Relaxed point defects in Ru3Sb3Sn4 (Im-3m)

Each is one defect in a periodic cell, named by the atoms that it adds and removes. Nearby atoms may have rearranged, and its site needn't be the most stable one. Unless it was free, the lattice is the bulk crystal's, which may come from another functional.

One interstitial H atom (HRu6Sb6Sn8), relaxed in r2SCAN with the lattice free:
21
Lattice="4.737 4.737 -4.6872 4.737 4.737 4.6872 4.737 -4.737 4.6872" pbc="T T T"
Sn 1.627 1.577 -1.54
Sn 7.847 1.577 -1.54
Sn 7.847 7.798 -1.54
Ru 4.737 4.688 -1.419
Sb 4.737 2.316 -0.001
Sb 7.109 4.688 -0.001
Sn 1.515 1.466 1.488
Sn 7.959 1.466 1.488
Ru 4.737 4.688 1.516
Sn 7.959 7.909 1.488
Sb 4.737 -0.049 2.321
Sb 9.474 4.688 2.321
Sn 6.364 3.061 3.147
H 4.737 4.688 3.134
Ru 4.737 -1.497 4.658
Sb 7.102 -0.049 4.687
Ru 4.737 1.398 4.658
Sb 9.474 2.323 4.687
Ru 8.026 4.688 4.658
Ru 10.922 4.688 4.658
Sn 6.252 3.172 6.175
